Relaxed point defects in TaZn2Ag3O6 (C2/m)

Each is one defect in a periodic cell, named by the atoms that it adds and removes. Nearby atoms may have rearranged, and its site needn't be the most stable one. Unless it was free, the lattice is the bulk crystal's, which may come from another functional.

O in place of one Ag atom (Ag17O37Ta6Zn12, charge -1), loosely relaxed in r2SCAN:
72
Lattice="7.1438 0 -6.2957 5.3559 9.2593 -0.0012 8.924 0 6.292" pbc="T T T"
Ta 7.106 0.063 -6.196
O 8.987 3.168 -5.242
O 11.648 7.796 -5.231
Ag 8.893 3.059 -3.163
Ag 6.262 4.578 -3.182
Ag 11.596 4.681 -3.178
Ag 8.938 6.225 -3.174
Ag 14.254 6.204 -3.166
Ag 3.764 0.12 -3.144
Ag 8.872 0.055 -3.134
Ag 11.597 1.57 -3.147
Ag 11.621 7.871 -3.125
O 6.081 1.306 -2.573
O 9.029 0.005 -1.052
O 6.16 1.397 -1.091
O 11.56 1.462 -1.066
O 3.542 3.165 -1.069
O 8.882 3.155 -1.081
O 14.221 3.19 -1.127
O 6.342 4.622 -1.097
O 11.694 4.64 -1.096
O 17.05 4.61 -1.083
O 8.876 6.094 -1.088
O 14.234 6.115 -1.082
O 6.194 7.79 -1.057
O 16.899 7.789 -1.056
O 19.733 9.221 -1.094
O 11.542 7.8 -1.022
O 9.041 9.25 -1.03
Zn 5.343 6.203 -0.057
Zn 7.976 7.721 -0.061
Ta 10.723 -0.001 0.042
Zn 2.681 1.537 -0.043
Zn 8.044 1.537 -0.042
Zn 13.399 1.54 -0.029
Zn 5.352 3.095 -0.029
Zn 10.711 3.088 -0.034
Zn 16.072 3.069 -0.025
Ta 8.022 4.636 -0.032
Ta 13.398 4.62 -0.022
Zn 10.714 6.142 -0.033
Zn 16.066 6.172 -0.014
Zn 13.392 7.727 -0.031
Zn 18.754 7.72 -0.039
Ta 10.662 9.184 0.092
O 15.193 1.51 0.972
O 7.176 3.132 1.005
O 12.541 3.179 1.031
O 9.718 4.615 1.041
O 15.087 4.638 1.026
O 4.38 4.657 1.037
O 12.541 6.104 1.032
O 17.905 6.105 1.035
O 1.697 0.007 1.071
O 7.05 0.037 1.061
O 12.411 0.004 1.056
O 4.539 1.495 1.063
O 9.869 1.478 1.064
O 7.181 6.066 1.053
O 9.812 7.729 1.094
O 15.218 7.792 1.074
Ag 9.868 1.529 3.145
Ag 12.592 3.045 3.128
Ag 7.141 3.07 3.091
Ag 9.832 4.599 3.125
Ag 12.508 6.169 3.116
Ag 12.517 9.25 3.138
Ag 9.78 7.684 3.173
Ag 15.194 7.719 3.165
O 9.817 1.444 5.211
O 12.435 6.088 5.198
Ta 11.601 4.622 6.283

O in place of one Ag atom (Ag17O37Ta6Zn12, charge -3), loosely relaxed in r2SCAN:
72
Lattice="7.1438 0 -6.2957 5.3559 9.2593 -0.0012 8.924 0 6.292" pbc="T T T"
O 9.013 3.13 -5.277
O 11.64 7.752 -5.278
Ag 8.845 0.033 -3.166
Ag 11.577 1.5 -3.153
O 6.863 2.865 -3.155
Ag 11.579 4.648 -3.161
Ag 8.938 6.146 -3.21
Ag 11.584 7.715 -3.21
Ag 9.158 3.055 -3.085
Ag 14.258 6.202 -3.129
O 14.016 3.163 -1.184
O 17.081 4.709 -1.17
O 19.677 9.118 -1.164
O 8.987 0.003 -1.083
O 11.544 1.451 -1.063
O 3.501 3.126 -1.142
O 11.637 4.694 -1.075
O 8.852 6.078 -1.11
O 14.186 6.138 -1.077
O 6.199 7.695 -1.062
O 11.501 7.805 -1.137
O 16.855 7.781 -1.102
O 8.984 9.219 -1.103
O 8.949 3.176 -0.974
O 6.148 1.483 -0.942
O 6.298 4.662 -0.915
Ta 5.353 0.017 -0.081
Zn 2.646 1.528 -0.061
Zn 13.347 1.506 -0.113
Zn 7.999 1.557 -0.084
Zn 16.038 6.119 -0.093
Ta 13.357 4.527 -0.008
Ta 8.015 4.633 -0.033
Zn 10.687 6.186 0.012
Zn 18.741 7.649 -0.01
Zn 7.999 7.712 0.01
Zn 13.35 7.663 -0.023
Ta 16.029 9.222 -0.013
Zn 5.325 3.079 0.077
Zn 10.729 3.106 0.067
Zn 5.315 6.155 0.07
O 15.053 1.339 0.876
O 9.845 1.462 1.028
O 15.042 4.713 0.97
O 12.492 6.093 1.029
O 17.873 6.06 0.999
O 9.821 7.784 1.039
O 12.392 9.173 1.029
O 17.725 9.212 1.033
O 1.607 0.012 1.054
O 4.413 1.412 1.072
O 7.208 3.132 1.066
O 12.544 3.174 1.102
O 4.325 4.605 1.053
O 9.721 4.654 1.076
O 7.256 6.108 1.118
O 15.197 7.813 1.076
Zn 15.983 2.981 1.268
Ag 9.811 1.549 3.083
Ag 7.13 3.054 3.103
Ag 9.784 4.642 3.106
Ag 12.474 6.137 3.107
Ag 9.77 7.689 3.11
Ag 12.453 9.15 3.082
Ag 17.839 9.213 3.108
Ag 15.147 5.042 3.217
Ag 15.159 7.795 3.159
Ag 13.606 2.612 3.271
O 9.844 1.294 5.107
O 12.464 6.056 5.19
Ta 11.55 4.542 6.132
Ta 8.897 0.033 6.205

O in place of one Ag atom (Ag17O37Ta6Zn12, charge +2, atomic moments summing to 0.9 μB), loosely relaxed in r2SCAN:
72
Lattice="7.1438 0 -6.2957 5.3559 9.2593 -0.0012 8.924 0 6.292" pbc="T T T"
Ta 9.812 4.635 -6.28
O 9.025 3.13 -5.246
O 11.62 7.817 -5.24
Ag 6.232 1.524 -3.154
Ag 8.903 3.067 -3.164
Ag 14.243 6.162 -3.177
Ag 11.58 7.739 -3.175
Ag 14.273 9.245 -3.169
Ag 11.588 1.481 -3.146
Ag 11.586 4.617 -3.135
Ag 8.885 6.081 -3.127
O 6.494 5.137 -2.514
O 6.357 4.795 -1.236
O 3.653 0.003 -1.083
O 14.374 0.003 -1.101
O 11.563 1.436 -1.084
O 6.164 1.485 -1.073
O 3.583 3.187 -1.078
O 8.846 3.199 -1.082
O 14.186 3.151 -1.125
O 11.675 4.63 -1.061
O 8.878 6.071 -1.062
O 14.199 6.112 -1.093
O 6.19 7.781 -1.061
O 11.552 7.809 -1.111
O 16.893 7.775 -1.073
O 14.37 9.256 -1.089
O 17.072 4.626 -1.047
Zn 8.014 1.531 -0.065
Zn 13.385 1.529 -0.055
Zn 10.793 3.058 -0.08
Zn 10.788 6.173 -0.07
Zn 2.668 1.527 -0.036
Zn 16.066 3.084 0.023
Zn 16.055 6.169 0.018
Zn 8.026 7.713 -0.022
Zn 13.39 7.7 -0.041
Zn 18.726 7.735 -0.045
Ta 10.701 9.229 -0.007
Ta 16.042 9.246 0.016
Zn 5.286 3.003 0.064
Ta 8.208 4.616 0.122
Ta 13.496 4.615 0.062
Zn 5.312 6.224 0.073
O 9.849 1.493 1.027
O 7.086 3.216 0.951
O 15.12 4.62 1.02
O 7.162 6.053 1.01
O 9.878 7.732 1.038
O 7.042 9.236 1.048
O 17.752 9.247 1.048
O 12.404 9.25 1.036
O 4.484 1.402 1.086
O 15.215 1.459 1.062
O 12.573 3.134 1.071
O 4.413 4.613 1.062
O 9.794 4.593 1.134
O 12.545 6.077 1.069
O 17.926 6.078 1.105
O 15.216 7.79 1.073
Ag 9.808 1.553 3.119
Ag 7.074 3.119 3.085
Ag 12.544 3.132 3.139
Ag 12.529 6.127 3.145
Ag 9.807 7.699 3.135
Ag 12.503 9.251 3.115
Ag 17.833 9.257 3.126
Ag 9.844 4.604 3.203
Ag 15.142 7.704 3.154
O 9.76 1.487 5.212
O 12.443 6.107 5.234
Ta 8.924 0.022 6.275

O in place of one Ag atom (Ag17O37Ta6Zn12, charge -2, atomic moments summing to 0.9 μB), relaxed in r2SCAN:
72
Lattice="7.1438 0 -6.2957 5.3559 9.2593 -0.0012 8.924 0 6.292" pbc="T T T"
O 9.021 3.122 -5.262
O 11.634 7.757 -5.274
Ag 11.606 1.489 -3.156
O 6.876 3.03 -3.177
Ag 11.588 4.635 -3.164
Ag 8.948 6.137 -3.211
Ag 11.591 7.706 -3.205
Ag 14.239 9.239 -3.165
Ag 9.182 3.006 -3.091
Ag 14.266 6.178 -3.122
O 14.065 3.188 -1.167
O 11.557 1.46 -1.059
O 3.514 3.13 -1.148
O 11.635 4.672 -1.066
O 17.061 4.693 -1.145
O 8.851 6.063 -1.118
O 14.21 6.121 -1.055
O 6.192 7.701 -1.055
O 11.517 7.797 -1.133
O 16.86 7.788 -1.105
O 19.686 9.147 -1.147
O 8.981 9.214 -1.105
O 14.348 9.252 -1.086
O 6.14 1.475 -1.008
O 8.935 3.161 -1
O 6.295 4.692 -0.993
Ta 5.358 0.017 -0.095
Zn 2.652 1.52 -0.061
Zn 7.99 1.54 -0.084
Zn 13.364 1.513 -0.103
Zn 16.045 6.136 -0.063
Ta 13.342 4.542 -0.021
Ta 8.02 4.625 -0.038
Zn 10.681 6.19 0.011
Zn 7.996 7.703 0.009
Zn 13.357 7.669 -0.006
Zn 18.737 7.659 -0.002
Ta 16.038 9.228 -0.017
Zn 5.316 3.072 0.056
Zn 10.727 3.09 0.085
Zn 5.312 6.16 0.072
O 15.071 1.359 0.933
O 9.84 1.465 1.028
O 7.172 3.137 1.032
O 4.33 4.606 1.046
O 12.478 6.101 1.029
O 17.873 6.053 1.003
O 9.814 7.78 1.027
O 12.383 9.194 1.03
O 17.727 9.215 1.041
O 1.614 0.005 1.064
O 4.432 1.413 1.063
O 12.577 3.173 1.113
O 9.706 4.637 1.072
O 15.016 4.76 1.072
O 7.236 6.077 1.11
O 15.199 7.824 1.089
Zn 15.994 3.019 1.184
Ag 9.814 1.545 3.089
Ag 7.134 3.062 3.095
Ag 9.772 4.634 3.118
Ag 12.433 6.172 3.104
Ag 9.774 7.69 3.103
Ag 12.456 9.183 3.091
Ag 17.817 9.168 3.112
Ag 13.576 2.514 3.237
Ag 15.074 5.02 3.22
Ag 15.149 7.796 3.17
O 9.84 1.295 5.119
O 12.45 6.063 5.186
Ta 11.558 4.547 6.122
Ta 8.897 0.038 6.224

O in place of one Zn atom (Ag18O37Ta6Zn11, charge -2), loosely relaxed in r2SCAN:
72
Lattice="7.1438 0 -6.2957 5.3559 9.2593 -0.0012 8.924 0 6.292" pbc="T T T"
Ta 9.719 4.516 -6.237
O 11.621 7.756 -5.262
O 9.432 3.023 -4.997
Ag 11.619 1.553 -3.154
Ag 8.903 6.152 -3.157
Ag 11.593 7.703 -3.196
Ag 6.247 1.577 -3.137
Ag 6.21 4.642 -3.087
Ag 11.612 4.641 -3.15
Ag 14.26 6.188 -3.098
Ag 14.27 9.231 -3.138
Ag 9.002 3.02 -3.04
O 17.014 5.04 -1.264
O 6.193 1.473 -1.066
O 11.553 1.489 -1.065
O 3.513 3.145 -1.074
O 14.067 3.173 -1.127
O 11.671 4.669 -1.063
O 8.838 6.077 -1.074
O 11.559 7.807 -1.12
O 16.914 7.838 -1.088
O 14.373 9.234 -1.061
O 19.728 9.242 -1.099
O 9.012 9.25 -1.09
O 8.837 3.12 -1.016
O 6.327 4.569 -1.039
O 14.227 6.126 -1.025
O 6.183 7.679 -1
O 16.889 3.783 -0.47
Ta 10.695 9.246 -0.054
Ta 10.72 0.014 -0.023
Ta 16.047 0.072 0.009
Zn 2.622 1.521 0.005
Zn 8.018 1.525 0.032
Zn 13.437 1.558 0.004
Zn 10.729 3.106 -0.049
Ta 7.99 4.631 0.013
Ta 13.449 4.575 0.011
Zn 5.274 6.157 -0.017
Zn 10.716 6.16 -0.035
Zn 7.983 7.701 -0.011
Zn 13.358 7.678 0.047
Zn 18.764 7.663 -0.047
Zn 5.304 3.084 0.064
Zn 15.985 6.226 0.155
O 9.866 1.488 1.043
O 9.727 4.58 0.996
O 12.448 6.104 1.049
O 17.833 6.061 1.048
O 9.837 7.774 1.018
O 12.405 9.223 1.042
O 17.77 9.252 1.036
O 4.578 1.413 1.069
O 15.173 1.357 1.113
O 7.172 3.133 1.081
O 12.535 3.152 1.083
O 4.377 4.664 1.058
O 7.218 6.04 1.132
O 15.22 7.862 1.12
O 7.046 9.218 1.083
O 14.928 4.817 1.193
Ag 9.811 4.685 3.017
Ag 9.84 1.52 3.107
Ag 7.131 3.051 3.142
Ag 12.449 6.145 3.145
Ag 9.804 7.711 3.115
Ag 12.488 9.224 3.123
Ag 17.851 9.246 3.116
Ag 12.467 3.083 3.154
Ag 15.156 7.701 3.212
O 9.872 1.205 5.123
O 12.419 6.029 5.234

O in place of one Zn atom (Ag18O37Ta6Zn11, charge -4), loosely relaxed in r2SCAN:
72
Lattice="7.1438 0 -6.2957 5.3559 9.2593 -0.0012 8.924 0 6.292" pbc="T T T"
Ta 9.592 4.556 -5.947
O 11.785 7.799 -5.308
O 9.525 2.744 -5.191
O 8.278 4.616 -4.421
Ag 11.613 1.55 -3.166
Ag 6.236 1.584 -3.186
Ag 14.236 6.161 -3.202
Ag 9.047 6.423 -3.169
Ag 11.63 7.734 -3.248
Ag 14.303 9.197 -3.201
Ag 9.006 2.815 -3.149
Ag 6.157 4.574 -3.069
Ag 11.546 4.637 -3.138
O 16.951 7.927 -1.264
O 14.021 3.134 -1.174
O 14.092 6.058 -1.153
O 11.558 7.8 -1.169
O 3.677 0.009 -1.124
O 14.363 0.021 -1.127
O 6.203 1.459 -1.124
O 11.491 1.484 -1.104
O 3.502 3.201 -1.076
O 8.848 3.154 -1.071
O 11.524 4.608 -1.052
O 8.862 6.058 -1.07
O 6.179 7.733 -1.114
O 14.342 9.196 -1.104
O 6.333 4.574 -1.016
O 17.064 4.731 -0.91
Zn 18.854 7.677 -0.391
Zn 2.637 1.533 -0.343
Ta 13.359 4.584 -0.107
Zn 5.266 6.153 -0.099
Zn 7.959 7.682 -0.078
Ta 16.109 9.187 -0.108
Ta 10.735 9.253 -0.061
Ta 16.09 0.1 0.017
Zn 8.005 1.503 -0.042
Zn 13.392 1.578 0
Zn 10.664 3.049 0.03
Zn 5.234 3.124 0.012
Ta 8.034 4.597 0.004
Zn 10.673 6.167 -0.047
Zn 13.399 7.624 -0.041
Zn 16.165 5.921 0.596
O 9.801 7.774 0.936
O 12.312 0.126 1.028
O 9.771 1.417 0.962
O 7.144 3.104 1.03
O 12.437 3.14 1.046
O 7.184 6.078 1.043
O 12.38 6.107 0.996
O 18.173 6.528 0.963
O 15.289 7.693 1
O 12.445 9.124 0.996
O 7.074 9.223 1.001
O 4.789 1.391 1.106
O 15.148 1.386 1.064
O 4.374 4.693 1.079
O 9.614 4.556 1.198
O 14.678 4.741 1.203
Ag 9.784 1.501 3.011
Ag 9.806 7.655 2.998
Ag 12.504 0.056 3.08
Ag 7.096 3.027 3.088
Ag 12.439 3.151 3.143
Ag 12.433 6.081 3.093
Ag 15.162 7.691 3.112
Ag 12.512 9.21 3.081
Ag 9.772 4.623 3.313
O 9.792 1.28 5.035
O 12.453 5.971 5.167

O in place of one Zn atom (Ag18O37Ta6Zn11, charge -3, atomic moments summing to 0.9 μB), loosely relaxed in r2SCAN:
72
Lattice="7.1438 0 -6.2957 5.3559 9.2593 -0.0012 8.924 0 6.292" pbc="T T T"
Ta 9.602 4.543 -5.961
O 9.197 2.739 -5.298
O 11.659 7.764 -5.296
O 8.947 4.605 -4.042
Ag 11.624 1.537 -3.163
Ag 6.188 1.561 -3.178
Ag 8.916 2.635 -3.196
Ag 14.242 6.113 -3.176
Ag 8.883 6.59 -3.209
Ag 11.603 7.709 -3.227
Ag 14.271 9.106 -3.177
Ag 11.593 4.639 -3.133
Ag 6.265 4.655 -3.138
O 14.052 3.173 -1.169
O 11.555 7.806 -1.151
O 16.836 7.873 -1.208
O 6.165 1.454 -1.112
O 11.528 1.498 -1.101
O 8.862 3.143 -1.109
O 6.354 4.575 -1.082
O 8.862 6.077 -1.089
O 14.233 6.098 -1.091
O 6.149 7.692 -1.08
O 9.003 9.24 -1.122
O 19.685 9.24 -1.114
O 14.325 9.251 -1.101
O 3.497 3.167 -1.027
O 11.643 4.655 -1.039
O 17.1 4.668 -0.978
Zn 2.623 1.488 -0.321
Zn 18.822 7.669 -0.262
Zn 13.422 1.567 -0.052
Ta 8.048 4.6 -0.056
Zn 5.266 6.121 -0.075
Zn 7.957 7.644 -0.054
Ta 16.077 9.243 -0.05
Ta 16.07 0.063 0.021
Zn 8.003 1.528 -0.04
Zn 5.269 3.114 -0.014
Zn 10.715 3.102 -0.026
Ta 13.453 4.564 0.004
Zn 10.713 6.147 -0.03
Zn 16.051 6.14 -0.03
Zn 13.372 7.664 -0.035
Ta 10.711 9.249 -0.034
O 17.868 6.436 0.901
O 12.34 0.116 1.025
O 9.807 1.498 0.962
O 7.142 3.113 1.007
O 12.47 6.104 1.031
O 9.823 7.744 0.96
O 15.215 7.831 1.043
O 7.038 9.152 1.033
O 12.407 9.181 1.017
O 4.643 1.385 1.089
O 15.144 1.357 1.073
O 12.532 3.169 1.094
O 4.367 4.64 1.057
O 9.66 4.567 1.124
O 14.961 4.786 1.124
O 7.173 6.026 1.053
Ag 9.763 1.523 3.019
Ag 9.791 7.65 3.034
Ag 12.481 0.129 3.09
Ag 7.09 3.053 3.078
Ag 12.449 6.092 3.144
Ag 15.101 7.707 3.136
Ag 12.482 9.212 3.101
Ag 12.478 3.167 3.194
Ag 9.805 4.58 3.239
O 9.757 1.218 5.034
O 12.417 5.971 5.226

O in place of one Ta atom (Ag18O37Ta5Zn12, charge -1), loosely relaxed in r2SCAN:
72
Lattice="7.1438 0 -6.2957 5.3559 9.2593 -0.0012 8.924 0 6.292" pbc="T T T"
O 8.931 3.122 -5.185
O 11.487 7.519 -5.199
Ag 14.38 9.258 -3.259
Ag 11.58 7.696 -3.208
Ag 6.252 1.497 -3.128
Ag 11.699 1.553 -3.144
Ag 8.925 3.067 -3.11
Ag 6.216 4.615 -3.097
Ag 11.588 4.634 -3.148
Ag 8.929 6.129 -3.114
Ag 14.264 6.216 -3.141
O 6.309 7.409 -1.327
O 9.105 0.033 -1.189
O 14.542 0.285 -1.159
O 6.228 1.467 -1.07
O 11.697 1.49 -1.057
O 14.178 3.296 -1.112
O 11.659 4.687 -1.066
O 14.241 6.162 -1.066
O 11.588 7.826 -1.139
O 9.056 9.222 -1.103
O 3.389 3.009 -1.023
O 8.901 3.176 -1.036
O 6.314 4.546 -1.026
O 16.976 4.529 -1.018
O 8.894 6.114 -1.017
O 17.072 7.794 -1.035
Ta 10.723 0.03 -0.099
Zn 16.071 6.156 -0.063
Zn 5.304 6.335 -0.057
Zn 13.383 7.74 -0.054
Zn 7.793 7.812 -0.148
Zn 8.026 1.568 -0.034
Zn 5.357 3.046 -0.01
Zn 10.697 3.127 -0.009
Ta 2.69 4.597 0.006
Ta 13.378 4.646 0.004
Ta 7.999 4.68 0.036
Zn 10.696 6.185 0.017
Ta 10.682 9.212 -0.029
Zn 2.63 1.502 0.184
Zn 13.424 1.568 0.16
Zn 16.032 3.069 0.198
Zn 18.735 7.704 0.24
O 7.143 0.008 0.971
O 9.912 1.457 1.01
O 12.525 6.16 1.03
O 15.258 7.826 0.964
O 12.394 0.025 1.069
O 4.612 1.458 1.074
O 7.228 3.148 1.086
O 12.474 3.25 1.085
O 4.324 4.514 1.072
O 9.696 4.63 1.117
O 15.023 4.704 1.117
O 17.82 5.991 1.083
O 7.155 6.073 1.097
O 10.026 7.796 1.114
O 7.311 9.213 1.054
O 15 1.809 1.218
Ag 15.224 7.579 2.995
Ag 7.236 0.031 3.052
Ag 12.493 0.01 3.133
Ag 9.798 1.502 3.098
Ag 7.134 3.13 3.141
Ag 12.479 6.166 3.1
Ag 12.43 3.05 3.177
Ag 9.782 4.589 3.197
Ag 9.919 7.712 3.179
O 9.451 1.459 5.175
O 12.391 5.953 5.159
O 8.754 0.271 5.599

O in place of one Ta atom (Ag18O37Ta5Zn12, charge -3), loosely relaxed in r2SCAN:
72
Lattice="7.1438 0 -6.2957 5.3559 9.2593 -0.0012 8.924 0 6.292" pbc="T T T"
Ta 9.824 4.608 -6.274
O 8.948 3.14 -5.169
O 11.454 7.545 -5.197
Ag 14.351 9.243 -3.262
Ag 11.603 4.654 -3.159
Ag 11.576 7.706 -3.197
Ag 6.208 1.592 -3.089
Ag 11.691 1.558 -3.138
Ag 8.923 3.051 -3.092
Ag 6.23 4.611 -3.116
Ag 8.916 6.149 -3.111
Ag 14.247 6.227 -3.138
O 6.401 7.19 -1.352
O 9.107 0.028 -1.19
O 14.545 0.301 -1.191
O 11.686 1.502 -1.054
O 14.172 3.283 -1.088
O 11.691 4.687 -1.077
O 14.232 6.165 -1.064
O 11.578 7.818 -1.125
O 9.058 9.208 -1.118
O 6.224 1.44 -1.04
O 3.38 3 -1.006
O 8.927 3.141 -1.015
O 6.354 4.412 -1.043
O 16.982 4.536 -1.015
O 8.948 6.058 -1.011
O 17.071 7.797 -1.031
Zn 7.765 7.809 -0.166
Ta 10.713 0.049 -0.09
Zn 16.063 6.178 -0.061
Zn 13.38 7.732 -0.061
Zn 8.015 1.572 -0.022
Zn 5.34 3.023 0.027
Zn 10.701 3.153 -0.008
Ta 13.389 4.628 0.038
Ta 7.971 4.68 0.01
Zn 10.702 6.161 0.032
Zn 5.293 6.369 -0.029
Ta 10.665 9.202 -0.025
Zn 2.573 1.495 0.131
Zn 13.469 1.529 0.137
Zn 16.042 3.05 0.172
Zn 18.736 7.72 0.194
O 7.142 0 0.967
O 9.915 1.459 1.02
O 4.346 4.544 1.048
O 12.507 6.173 1.025
O 15.249 7.861 0.966
O 7.335 9.211 1.043
O 12.397 0.037 1.054
O 4.598 1.443 1.085
O 7.234 3.141 1.103
O 12.431 3.294 1.108
O 9.688 4.62 1.121
O 15.024 4.806 1.098
O 7.141 6.046 1.094
O 17.826 6.006 1.076
O 10.017 7.786 1.121
O 14.958 1.918 1.253
Ag 7.247 0.029 3.037
Ag 15.201 7.613 3.005
Ag 9.8 1.539 3.095
Ag 12.49 6.177 3.097
Ag 17.857 9.258 3.114
Ag 12.449 3.038 3.192
Ag 7.159 3.095 3.161
Ag 9.78 4.582 3.195
Ag 9.908 7.705 3.182
O 9.498 1.508 5.165
O 12.377 5.948 5.151
O 8.79 0.265 5.543

O in place of one Ta atom (Ag18O37Ta5Zn12, charge -5), loosely relaxed in r2SCAN:
72
Lattice="7.1438 0 -6.2957 5.3559 9.2593 -0.0012 8.924 0 6.292" pbc="T T T"
O 8.913 3.149 -5.281
O 11.733 7.522 -5.127
O 7.361 0.84 -4.955
Ag 14.44 9.232 -3.275
Ag 8.863 3.062 -3.219
Ag 11.58 4.623 -3.169
Ag 14.222 6.205 -3.162
Ag 11.578 1.603 -3.104
Ag 8.885 6.189 -3.148
Ag 11.624 7.718 -3.138
Ag 6.067 1.645 -2.966
O 14.161 0.127 -1.164
O 8.816 3.184 -1.153
O 9.131 9.164 -1.201
O 8.934 0.019 -1.138
O 11.44 1.484 -1.068
O 14.21 3.199 -1.09
O 11.664 4.575 -1.082
O 16.975 4.627 -1.099
O 8.843 6.09 -1.072
O 14.151 6.073 -1.089
O 6.187 7.605 -1.138
O 16.67 7.743 -1.139
O 11.5 7.817 -1.06
O 3.391 3.039 -1.03
O 6.288 4.575 -1.033
O 6.119 1.408 -0.948
Zn 16.075 2.986 -0.195
Zn 10.718 6.135 -0.174
Zn 7.861 7.68 -0.151
Zn 5.242 3.053 -0.119
Zn 13.282 7.757 -0.107
Ta 16.047 9.185 -0.059
Zn 7.912 1.441 -0.019
Zn 13.371 1.431 -0.02
Zn 2.362 1.482 -0.045
Zn 10.65 3.019 0.004
Ta 8.003 4.572 0.017
Ta 13.384 4.6 0.03
Ta 18.696 4.706 0.015
Zn 5.264 6.173 -0.011
Zn 16.032 6.168 -0.005
Ta 10.416 9.206 0.229
O 9.699 1.442 0.987
O 12.538 3.098 1.045
O 4.315 4.549 1.049
O 9.741 4.545 1.017
O 12.531 6.043 1.037
O 15.105 7.79 1.033
O 12.199 0.124 1.094
O 7.229 3.156 1.086
O 15.031 4.684 1.074
O 7.266 6.043 1.076
O 17.761 5.97 1.1
O 10.12 7.521 1.13
O 8.148 9.184 1.063
O 12.321 9.183 1.054
O 4.747 1.604 1.181
O 15.115 1.828 1.254
Ag 7.042 0.008 3.126
Ag 9.732 1.487 3.066
Ag 7.129 3.006 3.147
Ag 9.791 4.57 3.11
Ag 12.467 6.149 3.085
Ag 15.092 7.702 3.109
Ag 17.884 9.212 3.075
Ag 12.383 3.008 3.163
Ag 15.143 4.635 3.161
Ag 9.827 7.578 3.152
O 9.708 1.453 5.1
O 12.443 5.864 5.096
Zn 13.967 8.951 6.098

O in place of one Ta atom (Ag18O37Ta5Zn12, charge -2, atomic moments summing to 0.9 μB), loosely relaxed in r2SCAN:
72
Lattice="7.1438 0 -6.2957 5.3559 9.2593 -0.0012 8.924 0 6.292" pbc="T T T"
O 8.943 3.132 -5.178
O 11.466 7.535 -5.2
Ag 14.357 9.248 -3.252
Ag 11.597 4.648 -3.161
Ag 11.581 7.706 -3.202
Ag 6.23 1.548 -3.115
Ag 11.692 1.558 -3.141
Ag 8.924 3.057 -3.1
Ag 6.224 4.602 -3.115
Ag 8.931 6.14 -3.116
Ag 14.253 6.231 -3.141
O 6.323 7.359 -1.318
O 9.109 0.023 -1.181
O 14.538 0.269 -1.165
O 6.227 1.459 -1.059
O 11.688 1.494 -1.054
O 14.17 3.28 -1.1
O 11.671 4.687 -1.074
O 14.24 6.16 -1.064
O 11.585 7.822 -1.129
O 9.058 9.214 -1.105
O 3.382 3.001 -1.015
O 8.917 3.159 -1.024
O 6.345 4.501 -1.045
O 16.98 4.527 -1.023
O 8.906 6.099 -1.016
O 17.075 7.796 -1.029
Ta 10.72 0.038 -0.086
Zn 16.069 6.162 -0.066
Zn 13.384 7.739 -0.058
Zn 7.791 7.811 -0.14
Zn 8.024 1.571 -0.031
Zn 5.356 3.044 -0.002
Zn 10.701 3.138 -0.008
Ta 2.683 4.602 0.009
Ta 13.379 4.644 0.008
Ta 7.988 4.677 0.026
Zn 10.695 6.179 0.023
Zn 5.294 6.339 -0.031
Ta 10.679 9.212 -0.03
Zn 13.437 1.567 0.147
Zn 2.622 1.499 0.179
Zn 16.036 3.062 0.18
Zn 18.736 7.72 0.209
O 7.145 0.009 0.97
O 9.912 1.458 1.018
O 4.345 4.538 1.045
O 12.519 6.166 1.027
O 15.257 7.833 0.967
O 12.393 0.036 1.068
O 4.609 1.458 1.077
O 7.228 3.151 1.091
O 12.464 3.268 1.096
O 9.701 4.63 1.11
O 15.025 4.734 1.099
O 17.824 5.994 1.077
O 7.148 6.062 1.09
O 10.024 7.797 1.119
O 7.319 9.216 1.054
O 15.001 1.826 1.217
Ag 7.237 0.025 3.046
Ag 15.216 7.581 2.998
Ag 12.498 0.004 3.13
Ag 9.788 1.513 3.099
Ag 7.144 3.105 3.15
Ag 12.482 6.171 3.096
Ag 12.437 3.039 3.185
Ag 9.78 4.586 3.189
Ag 9.912 7.713 3.183
O 12.384 5.947 5.149
O 9.46 1.456 5.173
O 8.754 0.262 5.605

O in place of one Ta atom (Ag18O37Ta5Zn12, charge -4, atomic moments summing to 0.9 μB), loosely relaxed in r2SCAN:
72
Lattice="7.1438 0 -6.2957 5.3559 9.2593 -0.0012 8.924 0 6.292" pbc="T T T"
O 8.906 3.116 -5.282
O 11.745 7.625 -5.19
O 7.188 0.714 -4.901
Ag 8.866 3.057 -3.213
Ag 11.582 4.618 -3.155
Ag 14.238 6.179 -3.152
Ag 11.62 7.755 -3.169
Ag 14.498 9.226 -3.25
Ag 11.586 1.605 -3.1
Ag 8.872 6.183 -3.138
Ag 6.032 1.723 -2.937
O 14.172 0.133 -1.196
O 6.214 7.59 -1.153
O 9.123 9.198 -1.18
O 8.942 0.012 -1.141
O 11.442 1.48 -1.06
O 8.799 3.18 -1.143
O 14.213 3.178 -1.072
O 11.665 4.563 -1.073
O 16.983 4.612 -1.104
O 8.849 6.089 -1.062
O 14.157 6.06 -1.081
O 16.681 7.744 -1.141
O 11.497 7.818 -1.095
O 3.41 3.051 -1.023
O 6.287 4.595 -1.034
O 6.131 1.425 -0.937
Zn 16.076 2.985 -0.194
Zn 10.724 6.139 -0.179
Zn 13.328 1.416 -0.067
Zn 2.443 1.489 -0.076
Zn 5.261 3.075 -0.089
Zn 7.881 7.668 -0.123
Zn 13.283 7.745 -0.131
Zn 7.932 1.447 -0.026
Zn 10.643 3.015 0.007
Ta 8.005 4.576 0.028
Ta 18.684 4.699 0.018
Zn 5.266 6.181 -0.034
Zn 16.026 6.155 -0.024
Ta 16.052 9.169 -0.041
Ta 13.377 4.586 0.052
Ta 10.448 9.216 0.22
O 9.705 1.436 1
O 9.733 4.548 1.023
O 12.538 6.049 1.038
O 15.11 7.776 1.029
O 12.335 9.176 1.03
O 12.213 0.114 1.101
O 12.532 3.097 1.062
O 7.212 3.165 1.093
O 4.321 4.614 1.059
O 15.043 4.644 1.074
O 7.234 6.048 1.08
O 17.754 5.958 1.109
O 10.107 7.538 1.113
O 8.064 9.187 1.079
O 4.725 1.598 1.176
O 15.091 1.767 1.263
Ag 7.042 0.008 3.096
Ag 9.729 1.472 3.087
Ag 9.788 4.572 3.109
Ag 12.467 6.151 3.093
Ag 9.846 7.578 3.147
Ag 15.104 7.687 3.095
Ag 17.868 9.229 3.092
Ag 7.126 3.011 3.158
Ag 12.369 3.032 3.171
Ag 15.15 4.652 3.162
O 9.714 1.414 5.149
O 12.439 5.873 5.114
Zn 14.054 9.012 5.951
